Relaxed structures from a DFT study of B on Si's site at the Lomer edge dislocation in Si (Fd-3m)

They can include metastable forms and reference structures, such as a clean host or a free molecule. Learned potentials proposed many of the starting structures, and made any amorphous part.

The defect in the dipole's cell (BSi559, charge +1), relaxed in r2SCAN:
560
Lattice="19.118 -19.3038 -1.9265 19.1181 19.3038 1.9234 0 0 15.3992" pbc="T T T"
Si 19.195 -17.25 -0.003
Si 21.21 -15.866 -0.004
Si 17.38 -15.846 -0.004
Si 15.89 -11.684 -0.004
Si 19.623 -11.741 -0.005
Si 23.466 -11.73 -0.004
Si 12.099 -11.603 -0.029
Si 25.446 -10.365 -0.004
Si 14.027 -10.323 -0.015
Si 17.778 -10.318 -0.004
Si 21.547 -10.344 -0.004
Si 8.27 -6.475 -0.002
Si 12.109 -6.476 -0.002
Si 15.817 -6.313 -0.003
Si 19.528 -6.19 -0.005
Si 23.398 -6.16 -0.004
Si 27.353 -6.028 -0.004
Si 31.274 -6.03 -0.004
Si 10.191 -5.237 -0.001
Si 6.489 -5.022 -0.001
Si 13.893 -5.021 -0.003
Si 17.575 -4.814 -0.004
Si 21.396 -4.8 -0.005
Si 25.291 -4.732 -0.005
Si 33.336 -4.735 -0.004
Si 29.314 -4.563 -0.004
Si 8.999 -1.241 -0.001
Si 11.38 -1.242 -0.001
Si 5.408 -0.763 -0.001
Si 14.971 -0.762 -0.003
Si 1.538 -0.709 -0.001
Si 18.846 -0.707 -0.004
Si 22.729 -0.661 -0.006
Si 35.898 -0.664 -0.005
Si 26.684 -0.514 -0.019
Si 31.948 -0.516 -0.018
Si 29.319 4.015 1.829
Si 18.845 -18.593 1.922
Si 17.577 -14.489 1.921
Si 21.393 -14.495 1.921
Si 19.527 -13.108 1.921
Si 23.393 -13.133 1.921
Si 15.822 -12.996 1.921
Si 10.19 -9.021 1.921
Si 14.034 -9.032 1.912
Si 17.779 -8.983 1.921
Si 21.549 -8.952 1.92
Si 25.449 -8.929 1.921
Si 29.312 -8.922 1.921
Si 8.262 -7.751 1.923
Si 12.123 -7.751 1.922
Si 15.881 -7.634 1.918
Si 19.625 -7.558 1.921
Si 23.468 -7.564 1.92
Si 27.375 -7.477 1.921
Si 10.189 -3.993 1.924
Si 6.582 -3.721 1.924
Si 13.796 -3.721 1.922
Si 17.379 -3.458 1.921
Si 21.215 -3.428 1.919
Si 25.173 -3.327 1.915
Si 33.456 -3.33 1.917
Si 29.316 -3.098 1.918
Si 8.503 -2.476 1.924
Si 11.877 -2.475 1.924
Si 4.984 -2.096 1.924
Si 15.396 -2.095 1.922
Si 19.197 -2.05 1.922
Si 23.063 -2.014 1.919
Si 35.565 -2.016 1.919
Si 27.069 -1.872 1.909
Si 31.563 -1.873 1.909
Si 7.937 1.899 1.923
Si 12.445 1.898 1.923
Si 3.936 2.023 1.923
Si 16.449 2.022 1.923
Si 20.313 2.052 1.921
Si 24.12 2.098 1.92
Si 34.512 2.099 1.919
Si 27.645 2.478 1.911
Si 30.99 2.478 1.912
Si 10.19 3.115 1.923
Si 6.041 3.346 1.923
Si 14.343 3.344 1.923
Si 18.297 3.435 1.923
Si 22.134 3.456 1.923
Si 25.725 3.724 1.914
Si 32.913 3.723 1.912
Si 8.256 7.488 1.923
Si 12.131 7.487 1.923
Si 16.039 7.571 1.923
Si 19.883 7.56 1.922
Si 23.615 7.619 1.922
Si 27.404 7.701 1.894
Si 10.193 8.931 1.923
Si 14.058 8.937 1.922
Si 17.958 8.956 1.923
Si 21.728 8.983 1.924
Si 25.482 8.982 1.909
Si 29.314 9.004 1.92
Si 23.682 12.991 1.923
Si 16.109 13.14 1.923
Si 19.975 13.11 1.923
Si 18.11 14.5 1.923
Si 21.928 14.487 1.923
Si 19.197 -17.251 3.847
Si 21.212 -15.866 3.846
Si 17.385 -15.845 3.846
Si 15.891 -11.685 3.847
Si 19.626 -11.74 3.846
Si 23.467 -11.729 3.846
Si 12.118 -11.573 3.848
Si 25.447 -10.364 3.846
Si 10.196 -10.296 3.849
Si 14.042 -10.304 3.848
Si 17.779 -10.32 3.846
Si 21.548 -10.343 3.846
Si 8.269 -6.478 3.849
Si 12.109 -6.478 3.848
Si 15.812 -6.322 3.846
Si 19.528 -6.19 3.845
Si 23.399 -6.158 3.844
Si 27.353 -6.028 3.845
Si 31.274 -6.029 3.845
Si 10.191 -5.24 3.849
Si 6.489 -5.024 3.849
Si 13.893 -5.023 3.847
Si 17.57 -4.82 3.845
Si 21.396 -4.8 3.845
Si 25.293 -4.728 3.842
Si 33.334 -4.731 3.843
Si 29.314 -4.562 3.843
Si 8.999 -1.241 3.848
Si 11.38 -1.242 3.849
Si 5.409 -0.764 3.849
Si 14.969 -0.762 3.846
Si 1.54 -0.709 3.848
Si 18.843 -0.708 3.846
Si 22.725 -0.663 3.844
Si 35.901 -0.665 3.845
Si 26.673 -0.537 3.843
Si 31.959 -0.539 3.844
Si 7.542 0.549 3.848
Si 12.838 0.548 3.848
Si 3.601 0.67 3.849
Si 16.783 0.669 3.848
Si 20.663 0.71 3.847
Si 24.541 0.768 3.846
Si 34.092 0.768 3.844
Si 28.129 1.254 3.842
Si 30.506 1.253 3.843
Si 10.192 4.577 3.848
Si 6.168 4.744 3.848
Si 14.217 4.743 3.848
Si 18.112 4.806 3.848
Si 21.931 4.811 3.847
Si 25.614 5.016 3.843
Si 33.014 5.017 3.84
Si 29.314 5.211 3.807
Si 8.23 6.04 3.848
Si 12.155 6.039 3.848
Si 16.111 6.168 3.848
Si 19.98 6.193 3.848
Si 23.69 6.306 3.848
Si 27.407 6.463 3.842
Si 31.226 6.462 3.842
Si 17.957 10.348 3.848
Si 21.725 10.319 3.848
Si 25.466 10.272 3.836
Si 14.058 10.373 3.847
Si 16.038 11.736 3.848
Si 19.88 11.742 3.848
Si 23.623 11.668 3.843
Si 12.131 11.826 3.847
Si 22.119 15.842 3.849
Si 18.289 15.871 3.847
Si 20.307 17.251 3.848
Si 18.846 -18.594 5.772
Si 17.577 -14.49 5.772
Si 21.393 -14.495 5.772
Si 19.526 -13.108 5.771
Si 23.393 -13.133 5.771
Si 15.821 -12.996 5.772
Si 10.19 -9.021 5.776
Si 14.034 -9.032 5.782
Si 17.779 -8.982 5.771
Si 21.55 -8.95 5.771
Si 25.449 -8.928 5.771
Si 29.312 -8.921 5.771
Si 8.262 -7.751 5.776
Si 12.123 -7.751 5.775
Si 15.881 -7.634 5.776
Si 19.625 -7.558 5.77
Si 23.47 -7.561 5.771
Si 27.376 -7.475 5.771
Si 10.189 -3.994 5.772
Si 6.582 -3.722 5.774
Si 13.796 -3.722 5.771
Si 17.378 -3.459 5.769
Si 21.214 -3.429 5.769
Si 25.167 -3.334 5.77
Si 33.461 -3.338 5.771
Si 29.316 -3.105 5.771
Si 8.503 -2.476 5.773
Si 11.877 -2.475 5.773
Si 4.985 -2.097 5.773
Si 15.396 -2.095 5.772
Si 19.196 -2.052 5.771
Si 23.061 -2.015 5.771
Si 35.566 -2.017 5.771
Si 27.064 -1.887 5.77
Si 31.567 -1.888 5.771
Si 7.937 1.898 5.773
Si 12.445 1.898 5.773
Si 3.937 2.023 5.773
Si 16.447 2.022 5.772
Si 20.31 2.051 5.772
Si 24.113 2.096 5.772
Si 34.518 2.097 5.77
Si 27.632 2.475 5.771
Si 31.001 2.476 5.771
Si 10.19 3.115 5.773
Si 6.041 3.346 5.773
Si 14.342 3.345 5.773
Si 18.294 3.435 5.773
Si 22.128 3.456 5.774
Si 25.714 3.723 5.773
Si 32.921 3.723 5.77
Si 29.318 3.996 5.771
Si 8.256 7.488 5.773
Si 12.13 7.487 5.773
Si 16.037 7.572 5.773
Si 19.88 7.561 5.773
Si 23.614 7.617 5.773
Si 27.386 7.731 5.772
Si 10.193 8.932 5.773
Si 14.057 8.938 5.773
Si 17.956 8.957 5.773
Si 21.727 8.982 5.774
Si 25.466 9.001 5.772
Si 23.688 12.981 5.772
Si 16.108 13.142 5.771
Si 19.976 13.11 5.772
Si 18.111 14.5 5.772
Si 21.933 14.48 5.772
Si 19.194 -17.251 7.697
Si 21.21 -15.866 7.697
Si 17.38 -15.846 7.697
Si 15.89 -11.684 7.697
Si 19.623 -11.74 7.697
Si 23.466 -11.73 7.696
Si 12.099 -11.603 7.725
Si 25.446 -10.364 7.696
Si 14.026 -10.323 7.711
Si 17.778 -10.318 7.695
Si 21.547 -10.344 7.696
Si 8.27 -6.475 7.699
Si 12.108 -6.475 7.699
Si 15.816 -6.313 7.696
Si 19.528 -6.189 7.695
Si 23.399 -6.158 7.697
Si 27.353 -6.027 7.697
Si 31.274 -6.029 7.697
Si 10.19 -5.237 7.698
Si 6.489 -5.022 7.699
Si 13.893 -5.021 7.698
Si 17.575 -4.814 7.696
Si 21.396 -4.8 7.696
Si 25.293 -4.728 7.699
Si 33.334 -4.731 7.7
Si 29.314 -4.562 7.699
Si 8.999 -1.242 7.697
Si 11.38 -1.242 7.698
Si 5.409 -0.764 7.698
Si 14.969 -0.763 7.696
Si 1.54 -0.71 7.698
Si 18.843 -0.708 7.696
Si 22.725 -0.663 7.696
Si 35.902 -0.665 7.696
Si 26.673 -0.537 7.697
Si 31.959 -0.539 7.697
Si 7.542 0.548 7.698
Si 12.837 0.548 7.697
Si 3.601 0.67 7.698
Si 16.783 0.669 7.698
Si 20.663 0.709 7.697
Si 24.541 0.767 7.698
Si 34.092 0.768 7.697
Si 28.129 1.253 7.699
Si 30.506 1.253 7.7
Si 10.192 4.576 7.698
Si 6.168 4.744 7.698
Si 14.217 4.742 7.698
Si 18.112 4.806 7.698
Si 21.93 4.812 7.698
Si 25.614 5.017 7.701
Si 33.014 5.017 7.699
Si 29.314 5.21 7.735
Si 8.229 6.04 7.698
Si 12.154 6.039 7.698
Si 16.11 6.168 7.698
Si 19.98 6.193 7.699
Si 23.689 6.306 7.699
Si 27.406 6.463 7.702
Si 31.225 6.462 7.701
Si 21.724 10.319 7.698
Si 25.466 10.272 7.707
Si 14.057 10.374 7.698
Si 17.955 10.35 7.698
Si 16.036 11.74 7.698
Si 19.88 11.743 7.698
Si 23.623 11.669 7.702
Si 12.131 11.827 7.698
Si 22.12 15.842 7.696
Si 18.29 15.87 7.697
Si 20.308 17.25 7.696
Si 18.841 -18.593 9.623
Si 17.57 -14.491 9.623
Si 21.39 -14.496 9.622
Si 19.523 -13.11 9.622
Si 23.391 -13.133 9.621
Si 15.819 -12.994 9.621
Si 10.189 -9.022 9.626
Si 14.04 -9.022 9.623
Si 17.779 -8.982 9.62
Si 21.549 -8.952 9.62
Si 25.449 -8.929 9.621
Si 29.312 -8.922 9.621
Si 8.262 -7.749 9.624
Si 12.122 -7.75 9.624
Si 15.886 -7.627 9.621
Si 19.625 -7.558 9.62
Si 23.468 -7.564 9.62
Si 27.375 -7.477 9.621
Si 10.189 -3.992 9.623
Si 6.582 -3.72 9.624
Si 13.796 -3.72 9.622
Si 17.379 -3.457 9.62
Si 21.215 -3.429 9.62
Si 25.173 -3.327 9.625
Si 33.456 -3.33 9.626
Si 29.316 -3.098 9.624
Si 8.502 -2.474 9.623
Si 11.877 -2.474 9.623
Si 4.984 -2.095 9.624
Si 15.396 -2.094 9.622
Si 19.198 -2.05 9.622
Si 23.063 -2.014 9.622
Si 35.565 -2.016 9.622
Si 27.069 -1.872 9.632
Si 31.562 -1.873 9.632
Si 7.936 1.898 9.623
Si 12.445 1.898 9.622
Si 3.935 2.023 9.623
Si 16.449 2.022 9.622
Si 20.313 2.052 9.621
Si 24.12 2.097 9.623
Si 34.511 2.099 9.622
Si 27.644 2.477 9.631
Si 30.989 2.478 9.631
Si 10.19 3.115 9.623
Si 6.04 3.346 9.623
Si 14.343 3.344 9.623
Si 18.296 3.435 9.623
Si 22.133 3.456 9.624
Si 25.724 3.723 9.63
Si 32.912 3.723 9.628
Si 8.256 7.488 9.623
Si 12.13 7.487 9.622
Si 16.038 7.571 9.623
Si 19.882 7.561 9.623
Si 23.615 7.619 9.623
Si 27.403 7.701 9.65
Si 10.193 8.932 9.622
Si 14.058 8.938 9.622
Si 17.958 8.957 9.623
Si 21.728 8.984 9.623
Si 25.481 8.982 9.636
Si 29.313 9.004 9.624
Si 23.681 12.991 9.622
Si 16.108 13.143 9.624
Si 19.975 13.111 9.622
Si 18.11 14.501 9.623
Si 21.927 14.487 9.622
Si 29.318 4.015 9.713
Si 19.175 -17.247 11.547
Si 21.199 -15.866 11.546
Si 17.351 -15.846 11.546
Si 15.892 -11.683 11.546
Si 19.625 -11.74 11.546
Si 23.467 -11.73 11.546
Si 12.122 -11.584 11.547
Si 25.447 -10.365 11.546
Si 14.042 -10.305 11.548
Si 17.78 -10.318 11.545
Si 21.548 -10.344 11.545
Si 8.27 -6.474 11.548
Si 12.108 -6.475 11.548
Si 15.816 -6.313 11.546
Si 19.527 -6.19 11.545
Si 23.398 -6.16 11.545
Si 27.353 -6.029 11.546
Si 31.274 -6.03 11.546
Si 10.19 -5.236 11.548
Si 6.489 -5.021 11.549
Si 13.893 -5.021 11.547
Si 17.574 -4.814 11.546
Si 21.396 -4.801 11.545
Si 25.291 -4.732 11.546
Si 33.336 -4.735 11.547
Si 29.314 -4.563 11.546
Si 8.999 -1.241 11.548
Si 11.38 -1.241 11.548
Si 5.408 -0.763 11.549
Si 14.971 -0.761 11.547
Si 1.538 -0.707 11.549
Si 18.846 -0.706 11.546
Si 22.729 -0.661 11.546
Si 35.898 -0.663 11.547
Si 7.541 0.549 11.548
Si 12.838 0.549 11.547
Si 3.599 0.67 11.548
Si 16.785 0.669 11.547
Si 20.668 0.71 11.547
Si 24.548 0.766 11.548
Si 34.086 0.766 11.547
Si 10.192 4.577 11.547
Si 6.166 4.744 11.547
Si 14.218 4.742 11.548
Si 18.115 4.806 11.548
Si 21.937 4.811 11.549
Si 8.229 6.04 11.547
Si 12.155 6.039 11.547
Si 16.112 6.168 11.548
Si 19.984 6.191 11.549
Si 23.693 6.309 11.548
Si 17.956 10.348 11.547
Si 21.723 10.32 11.547
Si 25.458 10.285 11.547
Si 14.057 10.373 11.547
Si 16.037 11.737 11.547
Si 19.879 11.743 11.547
Si 23.616 11.678 11.546
Si 12.131 11.826 11.548
Si 22.118 15.844 11.548
Si 18.289 15.871 11.548
Si 20.306 17.253 11.547
Si 26.684 -0.514 11.56
Si 31.948 -0.516 11.56
Si 28.132 1.288 11.583
Si 30.504 1.288 11.583
Si 25.618 5.025 11.555
Si 33.01 5.025 11.553
Si 27.459 6.413 11.574
Si 31.173 6.411 11.572
Si 29.312 5.06 11.789
Si 18.842 -18.594 13.472
Si 17.57 -14.491 13.469
Si 21.39 -14.496 13.471
Si 19.523 -13.11 13.47
Si 23.391 -13.133 13.47
Si 15.819 -12.993 13.472
Si 10.189 -9.022 13.469
Si 14.04 -9.021 13.471
Si 17.78 -8.982 13.47
Si 21.55 -8.952 13.47
Si 25.449 -8.929 13.471
Si 29.312 -8.922 13.471
Si 8.262 -7.749 13.473
Si 12.122 -7.75 13.473
Si 15.887 -7.626 13.472
Si 19.625 -7.558 13.47
Si 23.469 -7.564 13.47
Si 27.376 -7.477 13.471
Si 10.189 -3.992 13.473
Si 6.582 -3.72 13.474
Si 13.796 -3.72 13.472
Si 17.379 -3.457 13.47
Si 21.214 -3.429 13.469
Si 25.168 -3.334 13.47
Si 33.46 -3.337 13.471
Si 29.316 -3.102 13.471
Si 8.503 -2.474 13.473
Si 11.877 -2.474 13.473
Si 4.984 -2.096 13.474
Si 15.396 -2.094 13.472
Si 19.197 -2.05 13.471
Si 23.063 -2.015 13.47
Si 35.565 -2.018 13.471
Si 27.064 -1.884 13.47
Si 31.568 -1.886 13.471
Si 7.934 1.899 13.473
Si 12.448 1.898 13.472
Si 3.928 2.024 13.473
Si 16.457 2.023 13.472
Si 20.333 2.055 13.471
Si 24.162 2.101 13.471
Si 34.47 2.102 13.47
Si 27.817 2.665 13.47
Si 30.819 2.665 13.471
Si 10.19 3.116 13.472
Si 6.036 3.346 13.472
Si 14.347 3.345 13.473
Si 18.308 3.435 13.473
Si 22.163 3.456 13.473
Si 25.777 3.722 13.472
Si 32.861 3.721 13.47
B 29.32 3.969 13.471
Si 8.256 7.488 13.472
Si 12.13 7.487 13.472
Si 16.038 7.571 13.472
Si 19.881 7.561 13.473
Si 23.612 7.62 13.472
Si 27.377 7.723 13.471
Si 10.193 8.931 13.472
Si 14.057 8.937 13.472
Si 17.957 8.956 13.472
Si 21.726 8.984 13.473
Si 25.465 9.003 13.472
Si 29.313 8.998 13.472
Si 23.682 12.99 13.472
Si 16.109 13.14 13.472
Si 19.975 13.11 13.472
Si 18.11 14.5 13.473
Si 21.928 14.487 13.472
Si 29.313 5.059 15.151
Si 7.542 0.549 15.398
Si 12.838 0.548 15.398
Si 3.599 0.67 15.398
Si 16.785 0.669 15.397
Si 20.668 0.709 15.396
Si 24.548 0.766 15.395
Si 34.086 0.766 15.394
Si 28.132 1.289 15.359
Si 30.505 1.288 15.359
Si 10.192 4.577 15.397
Si 6.167 4.744 15.397
Si 14.219 4.742 15.397
Si 18.115 4.806 15.397
Si 21.938 4.81 15.395
Si 25.618 5.025 15.388
Si 33.011 5.026 15.386
Si 8.229 6.04 15.397
Si 12.155 6.039 15.397
Si 16.113 6.168 15.397
Si 19.985 6.191 15.397
Si 23.693 6.31 15.398
Si 27.46 6.413 15.37
Si 31.174 6.41 15.371
Si 17.956 10.348 15.397
Si 21.724 10.32 15.398
Si 25.458 10.285 15.396
Si 14.057 10.373 15.397
Si 16.037 11.737 15.397
Si 19.879 11.742 15.398
Si 23.616 11.677 15.398
Si 12.131 11.826 15.397
Si 22.118 15.844 15.397
Si 18.29 15.87 15.397
Si 20.306 17.252 15.397
